Relaxed point defects in Nb3N (Pnma)

Each is one defect in a periodic cell, named by the atoms that it adds and removes. Nearby atoms may have rearranged, and its site needn't be the most stable one. Unless it was free, the lattice is the bulk crystal's, which may come from another functional.

One N vacancy (N15Nb48), relaxed in r2SCAN:
63
Lattice="0 0 10.9417 5.5172 -8.014 -5.4708 22.0687 -16.0281 0" pbc="T T T"
Nb 25.253 -22.055 -3.484
Nb 14.179 -14.029 -3.455
N 19.305 -16.034 -2.746
N 13.793 -12.021 -2.735
N 2.759 -4.007 -2.735
Nb 22.974 -20.616 -1.87
Nb 17.457 -15.433 -1.869
Nb 11.94 -12.588 -1.875
Nb 6.428 -7.426 -1.874
Nb 20.221 -15.43 -0.9
Nb 14.699 -12.613 -0.859
Nb 9.185 -7.43 -0.856
Nb 3.656 -4.593 -0.866
Nb 21.629 -18.002 -0.758
Nb 10.64 -10.02 -0.724
N 22.064 -20.022 0
N 16.557 -12.024 0.007
N 11.034 -8.014 0
Nb 16.947 -14.026 0.73
Nb 5.914 -6.003 0.716
Nb 18.429 -16.614 0.84
Nb 23.905 -19.44 0.867
Nb 12.886 -11.442 0.858
Nb 7.365 -8.6 0.874
Nb 21.209 -16.665 1.903
Nb 15.651 -11.431 1.878
Nb 10.116 -8.602 1.879
Nb 4.607 -3.425 1.868
Nb 25.213 -22.04 2.008
Nb 14.201 -14.023 2.015
N 19.33 -16.033 2.707
N 13.793 -12.021 2.735
N 2.759 -4.007 2.735
N 8.256 -8.009 2.764
Nb 13.385 -10.019 3.456
Nb 2.373 -2.002 3.463
Nb 22.979 -20.617 3.603
Nb 17.47 -15.44 3.592
Nb 11.935 -12.611 3.593
Nb 6.377 -7.377 3.568
Nb 20.221 -15.442 4.597
Nb 14.7 -12.6 4.612
Nb 9.157 -7.428 4.631
Nb 3.681 -4.602 4.604
Nb 10.639 -10.016 4.741
Nb 21.672 -18.039 4.755
N 11.034 -8.014 5.471
N 5.522 -4.02 5.471
N 0 0 5.471
Nb 16.946 -14.022 6.195
Nb 5.957 -6.041 6.229
Nb 23.93 -19.449 6.337
Nb 18.401 -16.612 6.327
Nb 12.887 -11.429 6.33
Nb 7.365 -8.612 6.371
Nb 21.158 -16.616 7.345
Nb 15.646 -11.454 7.346
Nb 10.129 -8.609 7.34
Nb 4.612 -3.426 7.341
N 8.281 -8.008 8.217
Nb 13.407 -10.013 8.926
Nb 2.333 -1.987 8.955
N 5.512 -4.004 10.934
